Relaxed crystal structures

MnTiO3 (R3c), relaxed in HSE06:
{"group": "R3c", "cell": {"a": 5.183, "c": 13.753}, "sites": [["Mn", "6a", 0, 0, 0.283], ["Ti", "6a", 0, 0, 0.0056], ["O", "18b", 0.0576, 0.3405, 0.068]]}

MnGeO3 (I41/a), relaxed in HSE06:
{"group": "I4_1/a", "origin": 2, "cell": {"a": 12.157, "c": 12.045}, "sites": [["Mn", "16f", 0.1278, 0.0123, 0.7349], ["Mn", "8e", 0, 0.25, 0.3767], ["Mn", "8d", 0, 0, 0.5], ["Ge", "8c", 0, 0, 0], ["Ge", "4b", 0, 0.25, 0.625], ["Ge", "4a", 0, 0.25, 0.125], ["Ge", "16f", 0.1257, 0.0128, 0.2438], ["O", "16f", 0.0218, 0.0596, 0.3314], ["O", "16f", 0.0453, 0.9502, 0.1387], ["O", "16f", 0.2249, 0.1079, 0.1904], ["O", "16f", 0.2162, 0.9169, 0.3003], ["O", "16f", 0.9357, 0.163, 0.5283], ["O", "16f", 0.8978, 0.2107, 0.2197]]}

Y2CoMnO6 (P21/c), relaxed in HSE06:
{"group": "P2_1/n", "cell": {"a": 5.228, "b": 5.559, "c": 7.491, "beta": 89.66}, "sites": [["Y", "4e", 0.9801, 0.0718, 0.2489], ["Co", "2c", 0, 0.5, 0], ["Mn", "2b", 0.5, 0, 0], ["O", "4e", 0.1091, 0.4616, 0.2605], ["O", "4e", 0.679, 0.2889, 0.0589], ["O", "4e", 0.7053, 0.3151, 0.448]]}

Lu2CoMnO6 (P21/c), relaxed in HSE06:
{"group": "P2_1/n", "cell": {"a": 5.168, "b": 5.522, "c": 7.454, "beta": 89.51}, "sites": [["Lu", "4e", 0.9775, 0.0743, 0.2484], ["Co", "2c", 0, 0.5, 0], ["Mn", "2b", 0.5, 0, 0], ["O", "4e", 0.1186, 0.4559, 0.2612], ["O", "4e", 0.6761, 0.2909, 0.0639], ["O", "4e", 0.7026, 0.3167, 0.4447]]}

MgCoMnGeO6 (R3), relaxed in HSE06:
{"group": "R3", "cell": {"a": 4.933, "c": 13.778}, "sites": [["Co", "3a", 0, 0, 0.359], ["Mg", "3a", 0, 0, 0.6385], ["Ge", "3a", 0, 0, 0.1536], ["Mn", "3a", 0, 0, 0.8406], ["O", "9b", 0.3167, 0.0239, 0.24], ["O", "9b", 0.6834, 0.9719, 0.7537]]}

Y2MnIrO6 (P21/c), relaxed in HSE06:
{"group": "P2_1/n", "cell": {"a": 5.324, "b": 5.766, "c": 7.35, "beta": 92.81}, "sites": [["Y", "4e", 0.9749, 0.0796, 0.2521], ["Mn", "2c", 0, 0.5, 0], ["Ir", "2b", 0.5, 0, 0], ["O", "4e", 0.1228, 0.4542, 0.2427], ["O", "4e", 0.6816, 0.312, 0.0529], ["O", "4e", 0.6804, 0.306, 0.4401]]}

Lu2MnRhO6 (P-1), relaxed in HSE06:
{"group": "P-1", "cell": {"a": 5.269, "b": 5.668, "c": 7.351, "alpha": 90.26, "beta": 91.82, "gamma": 86.4}, "sites": [["Lu", "2i", 0.9672, 0.0799, 0.2531], ["Lu", "2i", 0.5087, 0.5742, 0.2473], ["Mn", "1c", 0, 0.5, 0], ["Mn", "1f", 0.5, 0, 0.5], ["Rh", "1d", 0.5, 0, 0], ["Rh", "1g", 0, 0.5, 0.5], ["O", "2i", 0.1237, 0.4463, 0.2433], ["O", "2i", 0.3727, 0.9537, 0.2548], ["O", "2i", 0.6754, 0.3037, 0.0587], ["O", "2i", 0.8123, 0.8212, 0.4468], ["O", "2i", 0.6887, 0.3163, 0.4399], ["O", "2i", 0.8252, 0.8002, 0.0666]]}

CoMnAl2O6 (R3), relaxed in r2SCAN+U:
{"group": "R3", "cell": {"a": 4.888, "c": 13.167}, "sites": [["Co", "3a", 0, 0, 0.357], ["Mn", "3a", 0, 0, 0.6458], ["Al", "3a", 0, 0, 0.1455], ["Al", "3a", 0, 0, 0.8459], ["O", "9b", 0.313, 0.9914, 0.2386], ["O", "9b", 0.6921, 0.9676, 0.7451]]}

La2CoMnO6 (P21/c), relaxed in HSE06:
{"group": "P2_1/n", "cell": {"a": 5.49, "b": 5.52, "c": 7.757, "beta": 90.26}, "sites": [["La", "4e", 0.9929, 0.035, 0.2502], ["Co", "2c", 0, 0.5, 0], ["Mn", "2b", 0.5, 0, 0], ["O", "4e", 0.0719, 0.4869, 0.261], ["O", "4e", 0.7062, 0.2714, 0.0394], ["O", "4e", 0.7301, 0.2915, 0.4622]]}

Y2CoMnO6 (Cm), relaxed in HSE06:
{"group": "Cm", "cell": {"a": 6.15, "b": 10.766, "c": 11.318, "beta": 90}, "sites": [["Y", "2a", 0, 0, 0], ["Y", "2a", 0.0035, 0, 0.5041], ["Y", "4b", 0.0069, 0.3354, 0.9617], ["Y", "4b", 0.0083, 0.3355, 0.4612], ["Co", "2a", 0.6664, 0, 0.2303], ["Co", "4b", 0.1945, 0.1453, 0.2274], ["Mn", "2a", 0.3364, 0, 0.729], ["Mn", "4b", 0.3411, 0.3306, 0.7291], ["O", "2a", 0.0025, 0, 0.7071], ["O", "2a", 0.0052, 0, 0.2063], ["O", "2a", 0.3112, 0, 0.8924], ["O", "2a", 0.3603, 0, 0.5652], ["O", "2a", 0.6512, 0, 0.0579], ["O", "2a", 0.7019, 0, 0.4015], ["O", "4b", 0.0045, 0.3347, 0.7478], ["O", "4b", 0.1559, 0.1583, 0.3886], ["O", "4b", 0.1821, 0.1795, 0.0691], ["O", "4b", 0.3301, 0.3188, 0.5662], ["O", "4b", 0.3533, 0.343, 0.8928], ["O", "4b", 0.4996, 0.1425, 0.2476]]}
